Relaxed point defects in W3O8Zn3 (R-3m)

Each is one defect in a periodic cell, named by the atoms that it adds and removes. Nearby atoms may have rearranged, and its site needn't be the most stable one. Unless it was free, the lattice is the bulk crystal's, which may come from another functional.

O in place of one Zn atom (O49W18Zn17, charge -3, atomic moments summing to 0.5 μB), loosely relaxed in r2SCAN:
84
Lattice="-8.6363 -4.9862 0 -8.6363 4.9862 0 -2.8788 -1.6621 -12.9343" pbc="T T T"
Zn -10.836 -3.522 -12.462
Zn -9.167 1.198 -12.454
Zn -5.786 -0.011 -11.152
Zn -8.65 -4.951 -11.137
Zn -11.488 0.051 -11.145
O -11.455 -3.33 -10.579
O -8.678 1.638 -10.561
O -5.757 -3.294 -10.482
O -10.11 -5.829 -10.073
O -14.391 -3.282 -10.108
O -15.81 -0.838 -10.091
O -12.968 -0.837 -10.1
O -4.282 -0.828 -10.052
O -8.637 -3.262 -10.014
O -10.036 -0.839 -10.046
O -7.241 -0.834 -9.989
O -11.505 1.725 -10.037
W -11.507 -4.789 -9.07
W -15.993 -2.577 -9.104
W -12.785 -2.571 -9.113
W -14.385 0.207 -9.074
W -9.913 2.41 -9.054
W -10.231 -2.576 -9.047
W -7.021 -2.581 -9.028
W -4.486 -2.575 -9.048
W -8.644 0.2 -9.036
O -14.384 -1.678 -7.99
O -2.86 -1.634 -7.95
O -8.652 -1.644 -7.921
O -12.904 -4.096 -7.837
O -10.13 -4.118 -7.794
O -17.257 -1.7 -7.827
O -11.533 -1.708 -7.822
O -5.746 -1.709 -7.775
O -15.775 0.843 -7.799
O -12.988 0.847 -7.813
O -10.029 0.882 -7.78
O -7.243 0.898 -7.809
Zn -8.636 -4.982 -6.904
Zn -11.514 -0.005 -6.888
Zn -5.751 0.036 -6.949
Zn -8.617 -1.676 -5.994
Zn -14.359 -1.65 -6.042
Zn -11.49 3.32 -6.012
O -2.82 0.077 -5.169
O -12.97 2.409 -5.157
O -7.128 -2.553 -5.124
O -12.872 -2.492 -5.116
O -10.097 -2.507 -5.081
O -14.371 0.035 -5.079
O -8.61 0.049 -5.121
O -10.002 2.453 -5.122
O -7.212 2.464 -5.137
O -17.235 0.001 -4.966
O -5.742 0.002 -5.023
O -11.488 -0.015 -4.945
W -10.22 -4.065 -3.856
W -5.717 -1.856 -3.911
W -9.88 0.912 -3.856
W -7.315 0.919 -3.884
W -4.123 0.917 -3.909
W -8.6 3.132 -3.877
W -11.499 -1.858 -3.821
W -15.652 0.922 -3.831
W -13.093 0.918 -3.839
O -4.284 -0.837 -3.03
O -15.848 -0.825 -2.852
O -7.107 -0.812 -2.9
O -5.72 1.596 -2.887
O -10.009 4.161 -2.874
O -8.613 -3.368 -2.843
O -12.906 -0.823 -2.815
O -10.069 -0.814 -2.831
O -11.479 1.598 -2.849
O -11.528 -3.401 -2.385
O -5.708 -3.262 -2.367
O -8.595 1.663 -2.395
Zn -14.382 -1.699 -1.777
Zn -8.586 -1.645 -1.79
Zn -11.401 3.265 -1.775
O -4.019 -1.184 -0.452
Zn -9.059 2.215 -0.499
Zn -5.482 -2.408 -0.397
Zn -3.54 0.637 -0.219

O in place of one W atom (O49W17Zn18, charge -2), loosely relaxed in r2SCAN:
84
Lattice="-8.6363 -4.9862 0 -8.6363 4.9862 0 -2.8788 -1.6621 -12.9343" pbc="T T T"
Zn -6.231 -3.57 -12.441
Zn -11.74 -3.537 -12.407
Zn -8.924 1.584 -12.443
Zn -11.389 0 -11.147
Zn -5.68 0.028 -11.099
Zn -8.926 -4.825 -10.986
O -10.785 -3.816 -10.876
O -8.707 1.631 -10.576
O -5.945 -3.386 -10.548
O -13.088 -0.638 -10.424
O -14.655 -3.247 -10.342
O -7.176 -0.88 -10.093
O -15.901 -0.795 -10.063
O -11.524 1.652 -10.072
O -18.829 -0.975 -9.953
O -10.045 -0.882 -10.044
O -4.293 -0.911 -10.038
O -8.624 -3.159 -9.938
O -12.226 -2.921 -9.317
W -15.923 -2.621 -9.176
W -14.273 -0.038 -9.242
W -8.612 0.172 -9.057
W -13.093 2.337 -9.07
W -11.578 -4.766 -9
W -10.37 -2.567 -8.989
W -7.024 -2.52 -9.039
W -9.909 2.327 -9.011
O -14.52 -1.565 -8.022
O -10.04 -4.184 -7.901
O -7.121 -4.075 -7.944
O -8.442 -1.607 -7.932
O -12.975 0.706 -7.908
O -7.162 0.864 -7.877
O -11.512 3.117 -7.947
O -17.268 -1.771 -7.802
O -5.684 -1.775 -7.789
O -9.959 0.813 -7.763
O -10.939 -1.721 -7.483
O -3.993 0.345 -7.518
Zn -17.183 -0.042 -6.999
Zn -11.502 -0.011 -6.915
Zn -5.746 -0.003 -6.928
Zn -14.41 -1.632 -6.109
Zn -8.755 -1.621 -6.053
Zn -2.972 -1.554 -6.076
O -12.96 -2.486 -5.097
O -10.149 -2.494 -5.055
O -7.221 -2.471 -5.098
O -4.42 -2.464 -5.1
O -14.444 0.083 -5.117
O -8.699 0.092 -5.115
O -10.105 2.525 -5.111
O -7.274 2.512 -5.131
O -8.681 -4.939 -4.996
O -11.573 0.042 -4.957
O -5.804 0.041 -4.955
O -2.914 0.073 -5.041
W -7.092 -4.023 -3.868
W -11.57 -1.814 -3.853
W -5.818 -1.806 -3.856
W -13.175 0.968 -3.874
W -9.973 0.977 -3.872
W -7.413 0.969 -3.889
W -8.687 3.181 -3.896
W -10.285 -4.024 -3.837
W -4.207 0.965 -3.832
O -15.931 -0.77 -2.87
O -10.182 -0.75 -2.855
O -11.572 1.649 -2.855
O -8.675 -3.347 -2.828
O -12.968 -0.762 -2.843
O -7.224 -0.757 -2.845
O -4.425 -0.765 -2.824
O -1.429 -0.778 -2.819
O -5.823 1.651 -2.846
O -5.805 -3.292 -2.363
O -8.674 1.721 -2.395
O -11.55 -3.27 -2.338
Zn -14.45 -1.611 -1.844
Zn -8.715 -1.603 -1.819
Zn -2.93 -1.632 -1.823
Zn -10.995 -3.102 -0.479
Zn -8.238 1.843 -0.532
Zn -14.113 1.75 -0.426

O in place of one W atom (O49W17Zn18, charge -4), loosely relaxed in r2SCAN:
84
Lattice="-8.6363 -4.9862 0 -8.6363 4.9862 0 -2.8788 -1.6621 -12.9343" pbc="T T T"
Zn -11.772 -3.39 -12.368
Zn -14.561 1.286 -12.425
Zn -8.997 1.463 -12.449
Zn -11.525 -0.076 -11.066
Zn -5.7 0.033 -11.072
Zn -8.898 -4.835 -10.991
O -10.763 -3.785 -10.901
O -5.771 -3.237 -10.617
O -8.704 1.612 -10.612
O -13.233 -0.63 -10.497
O -14.652 -3.222 -10.369
O -7.191 -0.873 -10.138
O -15.958 -0.771 -10.082
O -11.475 1.672 -10.136
O -10.054 -0.894 -10.047
O -4.256 -0.831 -10.044
O -8.593 -3.186 -9.939
O -18.809 -0.954 -9.949
O -12.182 -2.939 -9.27
W -15.917 -2.592 -9.198
W -14.37 0.125 -9.209
W -8.567 0.158 -9.089
W -13.062 2.355 -9.108
W -11.54 -4.762 -8.989
W -10.296 -2.585 -8.981
W -6.963 -2.578 -9.04
W -9.889 2.318 -9.033
O -14.53 -1.585 -8.041
O -8.446 -1.629 -7.957
O -11.458 3.131 -7.965
O -10.012 -4.2 -7.854
O -12.958 0.738 -7.933
O -7.14 0.87 -7.892
O -17.255 -1.791 -7.796
O -5.667 -1.78 -7.795
O -9.942 0.802 -7.789
O -15.707 0.866 -7.792
O -3.932 0.318 -7.454
O -10.89 -1.751 -7.447
Zn -17.157 -0.071 -6.986
Zn -11.508 -0.04 -6.985
Zn -5.718 0.002 -6.977
Zn -14.444 -1.628 -6.172
Zn -8.804 -1.637 -6.102
Zn -3.002 -1.512 -6.112
O -12.988 -2.486 -5.09
O -7.255 -2.461 -5.079
O -4.437 -2.456 -5.112
O -14.473 0.071 -5.106
O -8.714 0.082 -5.125
O -10.125 2.539 -5.109
O -7.287 2.524 -5.117
O -8.706 -4.938 -4.954
O -10.157 -2.496 -5.022
O -11.596 0.037 -4.983
O -5.817 0.043 -4.96
O -2.923 0.067 -5
W -7.109 -4.016 -3.857
W -11.598 -1.81 -3.855
W -5.831 -1.806 -3.862
W -13.197 0.968 -3.893
W -9.991 0.972 -3.894
W -7.435 0.967 -3.898
W -8.708 3.179 -3.884
W -10.301 -4.018 -3.808
W -4.229 0.968 -3.822
O -15.948 -0.767 -2.856
O -10.206 -0.743 -2.858
O -11.593 1.642 -2.881
O -8.69 -3.338 -2.792
O -12.992 -0.753 -2.842
O -7.238 -0.755 -2.845
O -4.439 -0.773 -2.807
O -1.446 -0.78 -2.802
O -5.847 1.646 -2.845
O -5.805 -3.286 -2.374
O -8.702 1.699 -2.398
O -11.579 -3.252 -2.328
Zn -2.936 -1.666 -1.81
Zn -14.473 -1.617 -1.823
Zn -8.741 -1.571 -1.792
Zn -10.987 -3.027 -0.455
Zn -8.291 1.692 -0.487
Zn -14.024 1.754 -0.415

O in place of one W atom (O49W17Zn18, charge -1, atomic moments summing to 0.9 μB), loosely relaxed in r2SCAN:
84
Lattice="-8.6363 -4.9862 0 -8.6363 4.9862 0 -2.8788 -1.6621 -12.9343" pbc="T T T"
Zn -11.702 -3.562 -12.404
Zn -6.229 -3.53 -12.445
Zn -8.913 1.567 -12.449
Zn -11.409 0.016 -11.174
Zn -5.706 0.04 -11.121
Zn -8.903 -4.842 -10.975
O -10.836 -3.799 -10.782
O -8.686 1.621 -10.573
O -5.946 -3.41 -10.532
O -13.058 -0.675 -10.383
O -14.619 -3.256 -10.298
O -7.173 -0.881 -10.087
O -15.887 -0.806 -10.065
O -11.53 1.644 -10.067
O -8.637 -3.143 -9.959
O -18.842 -0.983 -9.97
O -10.045 -0.882 -10.045
O -4.294 -0.924 -10.036
O -12.221 -2.952 -9.183
W -15.915 -2.625 -9.168
W -14.255 -0.073 -9.24
W -13.104 2.295 -9.054
W -11.63 -4.825 -9.023
W -10.373 -2.507 -9.018
W -7.037 -2.525 -9.046
W -8.588 0.186 -9.048
W -9.899 2.328 -9.014
O -10.06 -4.168 -7.991
O -7.139 -4.076 -7.973
O -14.527 -1.567 -8.01
O -11.508 3.121 -7.962
O -8.452 -1.617 -7.941
O -12.979 0.697 -7.886
O -7.164 0.868 -7.855
O -17.273 -1.75 -7.818
O -5.695 -1.775 -7.806
O -9.956 0.82 -7.77
O -10.925 -1.666 -7.531
O -4.015 0.288 -7.538
Zn -17.21 -0.025 -7.008
Zn -11.489 0.024 -6.881
Zn -5.766 -0.02 -6.903
Zn -14.414 -1.624 -6.094
Zn -2.967 -1.569 -6.06
Zn -8.728 -1.615 -6.034
O -12.955 -2.478 -5.099
O -10.154 -2.485 -5.07
O -7.206 -2.468 -5.104
O -4.42 -2.466 -5.102
O -14.438 0.092 -5.116
O -8.696 0.096 -5.11
O -2.916 0.082 -5.058
O -10.103 2.517 -5.113
O -7.277 2.514 -5.132
O -8.682 -4.935 -5.017
O -5.806 0.046 -4.955
O -11.567 0.047 -4.948
W -10.281 -4.022 -3.853
W -7.092 -4.022 -3.874
W -11.564 -1.807 -3.851
W -5.816 -1.798 -3.856
W -13.169 0.969 -3.868
W -9.97 0.977 -3.861
W -7.411 0.976 -3.886
W -8.687 3.187 -3.9
W -4.206 0.969 -3.839
O -15.932 -0.766 -2.874
O -8.677 -3.344 -2.842
O -12.964 -0.76 -2.841
O -10.173 -0.753 -2.845
O -7.221 -0.754 -2.844
O -4.423 -0.759 -2.831
O -1.433 -0.771 -2.832
O -11.569 1.654 -2.849
O -5.819 1.653 -2.848
O -5.808 -3.287 -2.366
O -8.669 1.731 -2.391
O -11.539 -3.273 -2.349
Zn -14.449 -1.609 -1.853
Zn -8.7 -1.616 -1.823
Zn -2.932 -1.624 -1.834
Zn -11.012 -3.159 -0.489
Zn -8.209 1.84 -0.542
Zn -5.526 -3.184 -0.432

O in place of one W atom (O49W17Zn18, charge -3, atomic moments summing to 0.9 μB), loosely relaxed in r2SCAN:
84
Lattice="-8.6363 -4.9862 0 -8.6363 4.9862 0 -2.8788 -1.6621 -12.9343" pbc="T T T"
Zn -11.746 -3.468 -12.395
Zn -14.736 1.423 -12.45
Zn -8.975 1.528 -12.449
Zn -11.458 -0.052 -11.1
Zn -5.686 0.012 -11.088
Zn -8.905 -4.841 -10.993
O -10.789 -3.784 -10.872
O -5.841 -3.307 -10.599
O -8.698 1.614 -10.6
O -14.644 -3.243 -10.367
O -13.141 -0.649 -10.418
O -7.181 -0.885 -10.121
O -15.916 -0.788 -10.08
O -11.494 1.657 -10.103
O -18.807 -0.963 -9.95
O -10.041 -0.9 -10.048
O -4.268 -0.877 -10.032
O -8.597 -3.198 -9.934
O -12.202 -2.938 -9.245
W -15.907 -2.613 -9.197
W -14.316 0.036 -9.222
W -8.58 0.157 -9.08
W -13.075 2.334 -9.088
W -11.553 -4.772 -8.985
W -10.321 -2.582 -8.976
W -6.987 -2.56 -9.044
W -9.887 2.32 -9.023
O -14.519 -1.582 -8.039
O -8.43 -1.623 -7.955
O -11.476 3.108 -7.961
O -10.025 -4.197 -7.861
O -12.962 0.723 -7.911
O -15.728 0.878 -7.859
O -7.141 0.863 -7.893
O -17.253 -1.784 -7.804
O -5.677 -1.783 -7.797
O -9.939 0.805 -7.782
O -10.891 -1.738 -7.451
O -3.949 0.305 -7.462
Zn -17.163 -0.064 -6.991
Zn -11.494 -0.027 -6.955
Zn -5.729 -0.006 -6.955
Zn -14.426 -1.63 -6.15
Zn -8.793 -1.623 -6.09
Zn -3.001 -1.52 -6.1
O -12.977 -2.48 -5.092
O -7.247 -2.462 -5.091
O -4.436 -2.455 -5.111
O -14.464 0.08 -5.114
O -8.713 0.09 -5.12
O -10.122 2.538 -5.109
O -7.285 2.522 -5.125
O -8.7 -4.936 -4.978
O -10.153 -2.489 -5.027
O -11.588 0.043 -4.973
O -5.816 0.047 -4.961
O -2.92 0.073 -5.01
W -7.11 -4.018 -3.867
W -5.833 -1.8 -3.865
W -13.188 0.97 -3.889
W -9.99 0.978 -3.884
W -7.427 0.971 -3.895
W -8.703 3.188 -3.892
W -10.295 -4.017 -3.819
W -11.589 -1.802 -3.85
W -4.226 0.972 -3.827
O -15.944 -0.764 -2.864
O -10.2 -0.739 -2.851
O -11.589 1.652 -2.869
O -8.685 -3.342 -2.805
O -12.987 -0.751 -2.841
O -7.238 -0.753 -2.847
O -4.444 -0.763 -2.819
O -1.439 -0.774 -2.807
O -5.842 1.652 -2.844
O -5.809 -3.284 -2.376
O -8.692 1.714 -2.4
O -11.57 -3.255 -2.333
Zn -14.468 -1.61 -1.838
Zn -8.733 -1.584 -1.809
Zn -2.944 -1.637 -1.832
Zn -10.988 -3.087 -0.469
Zn -8.29 1.789 -0.505
Zn -14.094 1.774 -0.429
